Relaxed point defects in AgGa5Se8 (P1)

Each is one defect in a periodic cell, named by the atoms that it adds and removes. Nearby atoms may have rearranged, and its site needn't be the most stable one. Unless it was free, the lattice is the bulk crystal's, which may come from another functional.

Ag in place of one Ga atom (Ag11Ga49Se80, charge -2), relaxed in r2SCAN+rVV10:
140
Lattice="-1.2124 -11.1203 0.006 -3.1312 0.3464 -11.8385 22.1216 -5.2092 -11.8311" pbc="T T T"
Se 16.36 -11.583 -22.578
Se 17.005 -6.009 -22.503
Ga 17.55 -13.031 -21.129
Ga 18.144 -7.567 -21.148
Se 13.987 -5.679 -20.651
Se 13.408 -11.261 -20.637
Se 16.268 -8.82 -20.057
Se 15.708 -14.407 -20.043
Ga 11.813 -9.753 -19.579
Ga 12.413 -4.163 -19.58
Se 18.744 -11.685 -19.529
Se 19.371 -6.235 -19.431
Ga 14.287 -12.775 -18.962
Ga 14.835 -7.197 -18.981
Ga 17.273 -10.27 -18.387
Se 10.222 -10.97 -18.3
Se 10.834 -5.399 -18.303
Ga 17.84 -4.714 -18.287
Se 12.375 -13.884 -17.898
Se 12.953 -8.334 -17.904
Ga 20.247 -7.791 -17.749
Ga 8.551 -9.469 -17.521
Ga 9.157 -3.903 -17.525
Se 15.471 -11.516 -17.203
Se 16.015 -5.999 -17.21
Se 18.404 -8.976 -16.658
Se 17.6 -14.566 -16.576
Se 6.777 -10.786 -16.611
Se 7.388 -5.223 -16.612
Ga 13.939 -9.847 -16.267
Ga 14.547 -4.282 -16.258
Se 9.243 -13.607 -15.906
Se 9.849 -8.045 -15.915
Ag 5.252 -9.036 -15.393
Ag 5.85 -3.474 -15.403
Se 12.108 -11.168 -15.277
Se 12.714 -5.605 -15.278
Ga 19.469 -10.522 -14.953
Ga 19.851 -4.947 -15.007
Se 14.604 -14.029 -14.8
Ga 7.637 -12.085 -14.845
Se 15.217 -8.497 -14.804
Ga 8.245 -6.527 -14.848
Se 17.617 -11.853 -14.257
Se 3.282 -10.262 -14.198
Ga 10.646 -9.555 -14.21
Se 18.144 -6.381 -14.188
Se 3.88 -4.708 -14.21
Ga 11.251 -3.993 -14.205
Se 20.05 -14.68 -13.685
Ga 13.116 -12.666 -13.559
Se 20.721 -9.024 -13.606
Se 6.684 -7.773 -13.581
Ga 13.731 -7.11 -13.578
Se 7.29 -2.222 -13.591
Se 8.785 -10.703 -13.146
Se 9.39 -5.144 -13.147
Ag 16.034 -10.227 -12.999
Ag 16.596 -4.658 -13.015
Ga 4.386 -11.853 -12.783
Ga 4.99 -6.283 -12.784
Se 11.258 -13.914 -12.477
Ga 18.521 -13.246 -12.5
Se 11.874 -8.356 -12.491
Se 0.238 -9.693 -12.387
Ga 19.132 -7.678 -12.421
Se 0.849 -4.142 -12.41
Se 3.227 -7.612 -11.893
Se 3.829 -2.057 -11.89
Ag 20.905 -16.268 -11.831
Se 14.064 -11.435 -11.785
Ag 21.512 -10.731 -11.832
Se 14.65 -5.885 -11.788
Ga 9.774 -12.219 -11.501
Ga 10.39 -6.662 -11.508
Se 16.872 -14.529 -11.287
Ga -0.728 -2.723 -11.254
Se 5.669 -10.422 -11.164
Se 17.477 -8.972 -11.24
Ga -1.327 -8.283 -11.187
Se 6.26 -4.855 -11.148
Ag 1.177 -11.383 -10.651
Ag 1.761 -5.837 -10.667
Se 8.552 -7.971 -10.539
Se 9.154 -2.416 -10.537
Ga 15.261 -13.042 -10.426
Ga 15.847 -7.484 -10.421
Ga 4.057 -8.888 -10.1
Ga 4.639 -3.331 -10.084
Se 11.043 -10.856 -10.041
Se -3.019 -9.491 -9.978
Se 11.655 -5.302 -10.041
Se -2.374 -3.952 -10.003
Se 13.458 -14.332 -9.496
Ga 6.466 -11.92 -9.459
Se 14.058 -8.788 -9.489
Se -0.231 -6.983 -9.465
Ga 7.079 -6.359 -9.458
Se 0.349 -1.412 -9.527
Se 2.518 -10.106 -8.794
Ga 9.536 -9.48 -8.822
Se 3.066 -4.546 -8.787
Ga 10.148 -3.922 -8.825
Se 5.217 -7.496 -8.408
Se 5.826 -1.949 -8.406
Ag 11.954 -12.591 -8.276
Ag 12.566 -7.036 -8.27
Ga 0.798 -8.589 -8.062
Ga 1.42 -2.944 -8.092
Se 7.691 -10.709 -7.74
Se 8.305 -5.149 -7.741
Se -0.947 -9.929 -7.126
Se 10.548 -8.227 -7.086
Se 11.154 -2.662 -7.091
Se -0.408 -4.226 -7.027
Ga 6.19 -9.015 -6.753
Ga 6.811 -3.457 -6.746
Se 2.071 -7.179 -6.409
Se 2.729 -1.659 -6.406
Ag -2.473 -8.177 -5.906
Se 4.368 -10.322 -5.796
Se 4.995 -4.783 -5.802
Ga -0.072 -11.218 -5.373
Se 7.512 -7.659 -5.339
Ga 0.509 -5.652 -5.261
Se 8.119 -2.081 -5.339
Ga 2.859 -8.716 -4.694
Ga 3.523 -3.176 -4.681
Se -0.617 -1.349 -4.224
Ga 5.374 -11.846 -4.101
Se -1.096 -6.881 -4.08
Ga 5.979 -6.314 -4.102
Se 1.049 -9.934 -3.62
Se 1.705 -4.336 -3.603
Se 4.179 -7.549 -3.025
Se 4.808 -1.969 -3.019
Ga 2.049 -11.457 -1.903
Ga 2.646 -5.915 -1.901
Se 1.486 -1.711 -1.191
Se 0.894 -7.303 -1.146

Ag in place of one Ga atom (Ag11Ga49Se80, charge -1, atomic moments summing to 0.7 μB), relaxed in r2SCAN+rVV10:
140
Lattice="-1.2124 -11.1203 0.006 -3.1312 0.3464 -11.8385 22.1216 -5.2092 -11.8311" pbc="T T T"
Ag 17.764 -15.907 -23.635
Ag 18.38 -10.375 -23.634
Se 16.362 -11.596 -22.576
Se 17 -6.007 -22.502
Ga 17.542 -13.047 -21.118
Ga 18.135 -7.558 -21.127
Se 13.992 -5.677 -20.654
Se 13.411 -11.258 -20.639
Se 15.699 -14.413 -20.052
Se 16.262 -8.818 -20.061
Ga 11.804 -9.752 -19.582
Ga 12.406 -4.164 -19.583
Se 18.748 -11.689 -19.533
Se 19.371 -6.226 -19.422
Ga 14.273 -12.774 -18.963
Ga 14.826 -7.192 -18.978
Ga 17.26 -10.277 -18.394
Se 10.22 -10.971 -18.303
Se 10.831 -5.397 -18.306
Ga 17.827 -4.707 -18.284
Se 12.372 -13.885 -17.899
Se 12.957 -8.338 -17.906
Ga 20.248 -7.798 -17.754
Ag 19.646 -13.371 -17.727
Ga 8.546 -9.467 -17.52
Ga 9.152 -3.901 -17.519
Se 15.468 -11.516 -17.208
Se 16.017 -5.994 -17.208
Se 18.4 -8.974 -16.664
Se 17.606 -14.555 -16.575
Se 6.774 -10.79 -16.614
Se 7.38 -5.225 -16.615
Ga 13.933 -9.845 -16.258
Ga 14.538 -4.277 -16.25
Se 9.244 -13.602 -15.909
Se 9.846 -8.042 -15.915
Ag 5.256 -9.043 -15.39
Ag 5.85 -3.48 -15.399
Se 12.102 -11.169 -15.283
Se 12.709 -5.605 -15.282
Ga 19.472 -10.527 -14.984
Ga 19.862 -4.951 -15.031
Se 14.602 -14.024 -14.794
Ga 7.633 -12.085 -14.844
Se 15.222 -8.49 -14.805
Ga 8.24 -6.523 -14.847
Se 17.621 -11.839 -14.251
Se 3.277 -10.261 -14.194
Ga 10.641 -9.55 -14.21
Se 18.155 -6.37 -14.185
Se 3.87 -4.705 -14.205
Ga 11.245 -3.989 -14.206
Se 20.06 -14.696 -13.687
Ga 13.099 -12.663 -13.561
Se 20.727 -9.049 -13.605
Se 6.677 -7.771 -13.58
Ga 13.721 -7.109 -13.58
Se 7.285 -2.223 -13.587
Se 8.783 -10.702 -13.148
Se 9.389 -5.145 -13.145
Ag 16.029 -10.22 -12.994
Ag 16.6 -4.654 -13.01
Ga 4.385 -11.853 -12.781
Ga 4.986 -6.282 -12.783
Se 11.258 -13.915 -12.474
Ga 18.527 -13.254 -12.518
Se 11.875 -8.355 -12.489
Se 0.245 -9.715 -12.391
Ga 19.135 -7.688 -12.436
Se 0.842 -4.152 -12.398
Se 3.217 -7.612 -11.887
Se 3.821 -2.056 -11.885
Se 14.071 -11.439 -11.788
Se 14.662 -5.889 -11.792
Ga 9.772 -12.215 -11.499
Ga 10.387 -6.66 -11.503
Se 16.889 -14.522 -11.288
Ga -0.725 -2.723 -11.257
Se 5.673 -10.423 -11.166
Se 17.491 -8.971 -11.242
Ga -1.313 -8.292 -11.22
Se 6.258 -4.855 -11.152
Ag 1.171 -11.395 -10.63
Ag 1.758 -5.844 -10.649
Se 8.547 -7.975 -10.542
Se 9.152 -2.419 -10.542
Ga 15.258 -13.04 -10.419
Ga 15.846 -7.484 -10.415
Ga 4.071 -8.888 -10.102
Ga 4.649 -3.329 -10.086
Se 11.047 -10.855 -10.042
Se -3 -9.497 -9.968
Se 11.66 -5.3 -10.043
Se -2.373 -3.945 -9.984
Se 13.459 -14.336 -9.504
Ga 6.471 -11.923 -9.46
Se 14.058 -8.79 -9.497
Se -0.255 -6.996 -9.473
Ga 7.084 -6.357 -9.46
Se 0.328 -1.407 -9.511
Se 2.518 -10.104 -8.794
Ga 9.537 -9.478 -8.825
Se 3.06 -4.537 -8.784
Ga 10.151 -3.92 -8.828
Se 5.22 -7.497 -8.408
Se 5.823 -1.948 -8.403
Ag 11.952 -12.595 -8.28
Ag 12.564 -7.036 -8.273
Ga 0.807 -8.588 -8.071
Ga 1.421 -2.942 -8.085
Se 7.691 -10.71 -7.739
Se 8.311 -5.154 -7.739
Se -0.953 -9.915 -7.119
Se 10.548 -8.226 -7.088
Se 11.156 -2.662 -7.092
Se -0.412 -4.235 -7.029
Ga 6.197 -9.014 -6.753
Ga 6.819 -3.459 -6.753
Se 2.072 -7.178 -6.413
Se 2.733 -1.655 -6.407
Se 4.369 -10.327 -5.797
Se 4.996 -4.785 -5.805
Ga -0.067 -11.224 -5.376
Se 7.518 -7.663 -5.334
Ga 0.521 -5.649 -5.263
Se 8.123 -2.088 -5.338
Ga 2.871 -8.721 -4.701
Ga 3.533 -3.182 -4.687
Se -0.614 -1.357 -4.23
Ga 5.389 -11.847 -4.103
Se -1.081 -6.888 -4.082
Ga 5.99 -6.313 -4.104
Se 1.045 -9.925 -3.624
Se 1.701 -4.321 -3.596
Se 4.179 -7.55 -3.026
Se 4.813 -1.978 -3.02
Ga 2.065 -11.461 -1.937
Ga 2.654 -5.916 -1.922
Se 1.484 -1.68 -1.168
Se 0.885 -7.282 -1.142

Ga in place of one Se atom (Ag10Ga51Se79, charge +1), relaxed in r2SCAN+rVV10:
140
Lattice="-1.2124 -11.1203 0.006 -3.1312 0.3464 -11.8385 22.1216 -5.2092 -11.8311" pbc="T T T"
Se 16.437 -11.6 -22.497
Se 17.059 -6.035 -22.504
Ga 17.559 -13.156 -21.129
Ga 18.181 -7.601 -21.144
Se 13.413 -11.259 -20.644
Se 14.019 -5.697 -20.645
Se 16.322 -8.867 -20.055
Se 15.71 -14.432 -20.043
Ga 11.803 -9.749 -19.583
Ga 12.408 -4.185 -19.585
Se 18.805 -11.816 -19.404
Se 19.404 -6.25 -19.407
Ga 14.254 -12.767 -18.965
Ga 14.858 -7.212 -18.971
Se 10.221 -10.965 -18.306
Ga 17.246 -10.282 -18.322
Se 10.835 -5.41 -18.305
Ga 17.839 -4.736 -18.317
Se 12.379 -13.9 -17.902
Se 12.98 -8.34 -17.905
Ga 19.611 -13.348 -17.673
Ga 20.246 -7.797 -17.707
Ga 8.548 -9.453 -17.537
Ga 9.146 -3.911 -17.54
Se 15.472 -11.538 -17.19
Se 16.062 -5.984 -17.188
Se 7.367 -5.242 -16.65
Se 17.754 -14.536 -16.608
Se 6.784 -10.808 -16.648
Se 18.385 -8.97 -16.624
Ga 13.925 -9.839 -16.238
Ga 14.525 -4.28 -16.236
Se 9.238 -13.611 -15.927
Se 9.808 -8.031 -15.899
Ag 5.366 -8.928 -15.554
Ag 5.922 -3.441 -15.466
Se 12.099 -11.168 -15.283
Se 12.705 -5.617 -15.282
Ga 7.656 -12.072 -14.856
Ga 19.353 -10.505 -14.891
Ga 19.949 -4.956 -14.897
Se 14.61 -14.034 -14.8
Se 15.217 -8.478 -14.8
Ga 8.183 -6.51 -14.838
Se 3.836 -4.587 -14.378
Se 17.585 -11.894 -14.193
Ga 10.628 -9.542 -14.211
Se 18.182 -6.34 -14.193
Ga 11.229 -3.995 -14.216
Se 3.471 -10.179 -14.136
Se 20.11 -14.635 -13.625
Ga 13.097 -12.664 -13.562
Se 20.723 -9.063 -13.622
Se 6.578 -7.745 -13.575
Ga 13.705 -7.106 -13.56
Se 7.307 -2.237 -13.611
Se 9.362 -5.14 -13.151
Se 8.762 -10.687 -13.145
Ag 15.997 -10.202 -12.989
Ga 4.629 -6.394 -13.043
Ag 16.598 -4.64 -12.996
Ga 4.492 -11.877 -12.692
Se 11.251 -13.918 -12.489
Se 11.855 -8.356 -12.486
Ga 18.523 -13.251 -12.415
Ga 19.132 -7.686 -12.415
Se 0.923 -4.144 -12.45
Se 0.396 -9.632 -12.284
Ga 2.921 -8.207 -12.334
Se 3.833 -2.007 -11.898
Se 14.065 -11.449 -11.784
Ag -4.316 -10.736 -11.83
Se 14.672 -5.888 -11.783
Ga 9.763 -12.218 -11.515
Ga 10.357 -6.658 -11.511
Se 6.012 -5.011 -11.284
Se 16.889 -14.545 -11.248
Se 17.501 -8.982 -11.246
Ga -1.288 -8.248 -11.177
Ga -0.65 -2.741 -11.209
Se 5.65 -10.414 -11.104
Ag 1.811 -5.846 -10.751
Se 8.514 -7.969 -10.553
Se 9.14 -2.429 -10.561
Ag 1.243 -11.398 -10.536
Ga 15.245 -13.049 -10.413
Ga 15.855 -7.488 -10.415
Ga 3.713 -9.139 -10.157
Se 11.646 -5.311 -10.056
Ga 4.672 -3.343 -10.134
Se 11.033 -10.865 -10.048
Se -2.923 -9.526 -9.972
Se -2.326 -3.986 -10.003
Se 13.454 -14.345 -9.494
Ga 6.505 -11.936 -9.45
Se 14.068 -8.792 -9.503
Se -0.09 -7.002 -9.49
Ga 6.946 -6.387 -9.54
Se 0.361 -1.399 -9.47
Ga 10.129 -3.943 -8.851
Ga 9.535 -9.464 -8.847
Se 3.056 -4.548 -8.833
Se 5.067 -7.58 -8.551
Se 2.416 -10.261 -8.491
Se 5.813 -1.943 -8.441
Ag 11.934 -12.6 -8.272
Ag 12.57 -7.035 -8.284
Ga 1.433 -2.964 -8.074
Ga 0.824 -8.583 -7.984
Se 8.207 -5.135 -7.825
Se 7.688 -10.694 -7.741
Se 10.545 -8.216 -7.106
Se 11.12 -2.684 -7.107
Se -0.422 -4.232 -7.006
Se -1.056 -9.792 -6.95
Ga 6.148 -8.98 -6.886
Ga 6.818 -3.402 -6.767
Se 2.089 -7.159 -6.376
Se 2.692 -1.641 -6.361
Se 4.932 -4.711 -5.881
Se 4.386 -10.312 -5.768
Se 7.459 -7.625 -5.452
Ga -0.072 -11.235 -5.253
Ga 0.525 -5.644 -5.274
Se 8.12 -2.01 -5.323
Ga 2.905 -8.724 -4.685
Ga 3.527 -3.161 -4.645
Se -1.201 -6.926 -4.154
Ga 5.974 -6.227 -4.24
Se -0.599 -1.381 -4.154
Ga 5.403 -11.751 -4.071
Se 1.097 -9.908 -3.559
Se 1.673 -4.341 -3.566
Se 4.223 -7.498 -3.056
Se 4.883 -1.95 -2.99
Ga 2.205 -11.424 -1.914
Ga 2.684 -5.916 -1.912
Se 0.933 -7.303 -1.146
Se 1.638 -1.653 -1.135
Ag -0.595 -5.531 -0.001

Ga in place of one Se atom (Ag10Ga51Se79, charge +3), loosely relaxed in r2SCAN+rVV10:
140
Lattice="-1.2124 -11.1203 0.006 -3.1312 0.3464 -11.8385 22.1216 -5.2092 -11.8311" pbc="T T T"
Se 16.445 -11.595 -22.471
Se 17.085 -6.03 -22.47
Ga 17.526 -13.137 -21.06
Ga 18.165 -7.608 -21.093
Se 13.405 -11.257 -20.623
Se 14.013 -5.69 -20.618
Se 15.701 -14.437 -20.007
Se 16.31 -8.867 -20.014
Ga 11.801 -9.731 -19.574
Ga 12.394 -4.179 -19.567
Se 18.815 -11.81 -19.374
Se 19.413 -6.256 -19.384
Ga 14.24 -12.761 -18.936
Ga 14.846 -7.201 -18.938
Se 10.207 -10.947 -18.295
Ga 17.237 -10.282 -18.283
Se 10.797 -5.404 -18.295
Ga 17.842 -4.741 -18.283
Se 12.363 -13.897 -17.88
Se 12.966 -8.334 -17.878
Ga 19.618 -13.351 -17.661
Ga 20.24 -7.819 -17.699
Ga 8.526 -9.441 -17.563
Ga 9.116 -3.897 -17.555
Se 15.471 -11.545 -17.158
Se 16.068 -5.985 -17.156
Se 6.74 -10.771 -16.654
Se 17.789 -14.548 -16.583
Se 18.399 -8.98 -16.592
Se 7.321 -5.215 -16.618
Ga 13.929 -9.834 -16.222
Ga 14.53 -4.272 -16.223
Se 9.196 -13.598 -15.932
Se 9.76 -8.024 -15.895
Ag 5.395 -8.89 -15.518
Ag 5.842 -3.457 -15.412
Se 12.094 -11.159 -15.275
Se 12.703 -5.613 -15.284
Ga 7.646 -12.035 -14.875
Ga 19.98 -4.967 -14.872
Se 14.616 -14.033 -14.783
Ga 19.355 -10.512 -14.846
Se 15.231 -8.483 -14.784
Ga 8.194 -6.48 -14.829
Se 3.372 -10.167 -14.266
Se 3.766 -4.617 -14.266
Se 17.6 -11.913 -14.154
Ga 10.639 -9.524 -14.214
Se 18.211 -6.345 -14.171
Ga 11.235 -3.98 -14.237
Se 20.143 -14.672 -13.572
Ga 13.11 -12.65 -13.554
Se 20.742 -9.065 -13.599
Ga 13.731 -7.09 -13.56
Se 7.229 -2.134 -13.619
Se 6.535 -7.718 -13.522
Se 8.748 -10.656 -13.166
Se 9.353 -5.11 -13.153
Ag 16.016 -10.2 -12.963
Ag 16.621 -4.638 -12.986
Ga 2.077 -8.507 -12.926
Ga 4.975 -6.074 -12.847
Ga 4.411 -11.796 -12.688
Se 11.231 -13.896 -12.5
Se 11.866 -8.338 -12.487
Ga 18.538 -13.269 -12.375
Ga 19.149 -7.679 -12.379
Se 0.139 -9.827 -12.206
Se 0.951 -4.397 -12.206
Se 3.813 -2.021 -11.932
Se 14.069 -11.441 -11.77
Ag -4.25 -10.76 -11.767
Se 14.68 -5.874 -11.776
Ag -3.71 -5.192 -11.815
Ga 9.757 -12.186 -11.547
Ga 10.395 -6.626 -11.538
Se 16.897 -14.555 -11.214
Se 5.558 -10.245 -11.178
Se 17.514 -8.974 -11.219
Ag 2.485 -6.624 -11.187
Se 6.251 -4.802 -11.181
Ga -1.363 -8.112 -11.114
Ga -0.631 -2.844 -11.105
Se 8.542 -7.948 -10.573
Se 9.088 -2.351 -10.59
Ag 1.261 -11.498 -10.47
Ga 15.248 -13.049 -10.401
Ga 15.86 -7.477 -10.402
Ga 3.863 -8.701 -10.171
Se 11.044 -10.867 -10.063
Se 11.647 -5.257 -10.071
Ga 4.652 -3.29 -10.108
Se -2.902 -9.467 -9.919
Se -2.351 -4.028 -9.926
Se 0.166 -6.9 -9.68
Se 13.452 -14.343 -9.486
Ga 6.427 -11.843 -9.508
Se 14.064 -8.777 -9.497
Ga 7.111 -6.336 -9.492
Se 0.379 -1.455 -9.411
Se 3.024 -4.686 -9.055
Ga 9.568 -9.455 -8.872
Ga 10.152 -3.85 -8.884
Se 2.495 -10.031 -8.738
Se 5.178 -7.422 -8.475
Se 5.767 -1.89 -8.432
Ag 11.953 -12.589 -8.273
Ag 12.564 -7.002 -8.315
Ga 1.428 -3.11 -8.11
Ga 0.817 -8.487 -8.026
Se 7.669 -10.686 -7.79
Se 8.294 -5.084 -7.783
Se 9.897 -13.752 -7.096
Se 10.528 -8.19 -7.127
Se -1.021 -9.763 -7.015
Se -0.421 -4.301 -6.98
Ga 6.18 -9.002 -6.881
Ga 6.82 -3.398 -6.809
Se 2.712 -1.711 -6.452
Se 2.107 -7.163 -6.336
Se 4.967 -4.753 -5.879
Se 4.343 -10.32 -5.847
Se 7.511 -7.638 -5.463
Ga -0.09 -11.294 -5.359
Se 8.104 -2.037 -5.319
Ga 0.508 -5.679 -5.222
Ga 2.848 -8.808 -4.703
Ga 3.513 -3.204 -4.696
Ga 5.295 -11.824 -4.167
Ga 6.053 -6.261 -4.23
Se -0.569 -1.402 -4.177
Se -1.198 -6.962 -4.113
Se 1.052 -9.996 -3.597
Se 1.691 -4.348 -3.54
Se 4.184 -7.502 -3.068
Se 4.84 -2.024 -3.003
Ga 2.06 -11.574 -1.978
Ga 2.621 -5.872 -1.818
Se 0.894 -7.338 -1.194
Se 1.594 -1.815 -1.059

Ga in place of one Se atom (Ag10Ga51Se79, charge -3), loosely relaxed in r2SCAN+rVV10:
140
Lattice="-1.2124 -11.1203 0.006 -3.1312 0.3464 -11.8385 22.1216 -5.2092 -11.8311" pbc="T T T"
Se 16.419 -11.581 -22.573
Se 17.085 -6.071 -22.46
Ga 17.474 -13.133 -21.119
Ga 18.181 -7.657 -21.065
Se 13.384 -11.244 -20.668
Se 13.999 -5.711 -20.636
Se 16.3 -8.884 -20.104
Se 15.718 -14.389 -20.033
Ga 11.824 -9.715 -19.565
Ga 12.496 -4.14 -19.605
Se 18.795 -11.797 -19.432
Se 19.375 -6.242 -19.444
Ga 14.233 -12.8 -19.016
Ga 15.173 -6.919 -18.659
Ga 17.197 -10.274 -18.403
Se 10.202 -10.973 -18.325
Se 10.857 -5.368 -18.331
Ga 17.36 -5.064 -18.164
Se 12.99 -8.33 -17.965
Se 12.404 -13.91 -17.9
Ga 20.215 -7.755 -17.809
Ga 19.581 -13.361 -17.715
Ga 8.567 -9.46 -17.532
Ga 9.189 -3.901 -17.535
Se 15.442 -11.52 -17.228
Se 17.779 -14.595 -16.766
Se 18.434 -9.027 -16.676
Se 6.779 -10.775 -16.61
Se 7.398 -5.215 -16.615
Ga 14.872 -4.581 -16.487
Ga 16.398 -6.643 -16.429
Ga 13.856 -9.835 -16.347
Se 9.239 -13.611 -15.894
Se 9.848 -8.025 -15.926
Ag 5.254 -9.039 -15.398
Ag 5.872 -3.48 -15.402
Se 12.07 -11.174 -15.281
Se 12.68 -5.581 -15.276
Ga 19.914 -4.875 -15.027
Se 14.569 -13.993 -14.872
Ga 7.66 -12.08 -14.854
Ga 19.379 -10.533 -14.932
Ga 8.263 -6.516 -14.847
Se 15.091 -8.583 -14.717
Se 17.588 -11.902 -14.258
Se 3.266 -10.256 -14.2
Ga 10.652 -9.541 -14.225
Se 3.883 -4.703 -14.21
Ga 11.26 -4.026 -14.196
Se 18.214 -6.293 -14.142
Se 20.089 -14.645 -13.656
Se 20.699 -9.042 -13.664
Ga 13.148 -12.673 -13.591
Se 6.677 -7.773 -13.591
Ga 13.634 -7.033 -13.597
Se 7.286 -2.204 -13.592
Se 8.773 -10.685 -13.151
Se 9.336 -5.121 -13.123
Ag 16.535 -4.562 -13.072
Ag 16.053 -10.28 -12.941
Ga 4.394 -11.843 -12.792
Ga 5.001 -6.29 -12.794
Se 11.249 -13.896 -12.481
Ga 18.497 -13.254 -12.455
Se 11.838 -8.353 -12.473
Se 0.234 -9.68 -12.408
Ga 19.15 -7.674 -12.371
Se 0.867 -4.124 -12.43
Se 3.224 -7.607 -11.884
Se 3.834 -2.045 -11.887
Ag 20.898 -16.284 -11.833
Se 14.029 -11.433 -11.778
Se 14.659 -5.879 -11.818
Ga 9.788 -12.211 -11.528
Ga 10.363 -6.654 -11.53
Se 16.854 -14.536 -11.287
Se 17.47 -8.942 -11.246
Ga -1.356 -8.284 -11.223
Ga -0.723 -2.735 -11.239
Se 5.651 -10.415 -11.148
Se 6.251 -4.854 -11.149
Ag 1.17 -11.372 -10.673
Ag 1.775 -5.812 -10.678
Se 8.531 -7.971 -10.528
Se 9.155 -2.406 -10.539
Ga 15.234 -13.032 -10.42
Ga 15.849 -7.421 -10.365
Ga 4.054 -8.881 -10.087
Ga 4.657 -3.322 -10.088
Se 11.038 -10.86 -10.039
Se -2.997 -9.504 -9.991
Se 11.645 -5.322 -10.049
Se -2.331 -4.016 -10.036
Se 13.446 -14.345 -9.516
Ga 6.487 -11.919 -9.459
Se 14.055 -8.788 -9.512
Se -0.248 -6.952 -9.509
Ga 7.083 -6.358 -9.456
Se 0.355 -1.388 -9.52
Se 2.47 -10.089 -8.785
Ga 9.56 -9.469 -8.824
Se 3.069 -4.526 -8.786
Ga 10.178 -3.914 -8.838
Se 5.206 -7.491 -8.4
Se 5.821 -1.931 -8.409
Ag 11.959 -12.614 -8.288
Ag 12.599 -7.037 -8.261
Ga 0.812 -8.507 -8.099
Ga 1.414 -2.94 -8.109
Se 7.693 -10.701 -7.739
Se 8.303 -5.138 -7.75
Se 10.542 -8.211 -7.086
Se 11.14 -2.66 -7.086
Se -1.017 -9.771 -7.045
Se -0.406 -4.227 -7.047
Ga 6.209 -9.01 -6.762
Ga 6.821 -3.448 -6.768
Se 2.098 -7.173 -6.418
Se 2.696 -1.613 -6.423
Se 4.378 -10.321 -5.803
Se 4.987 -4.754 -5.806
Ga -0.112 -11.221 -5.333
Se 7.519 -7.649 -5.344
Ga 0.519 -5.652 -5.323
Se 8.125 -2.088 -5.342
Ga 2.881 -8.731 -4.697
Ga 3.495 -3.161 -4.698
Se -1.162 -6.952 -4.202
Se -0.617 -1.374 -4.223
Ga 5.392 -11.852 -4.11
Ga 5.997 -6.294 -4.116
Se 1.053 -9.931 -3.625
Se 1.671 -4.356 -3.619
Se 4.191 -7.534 -3.045
Se 4.796 -1.965 -3.043
Ga 2.05 -11.469 -1.901
Ga 2.667 -5.912 -1.907
Se 0.898 -7.296 -1.204
Se 1.496 -1.727 -1.188
Ag -0.604 -5.511 -0.051
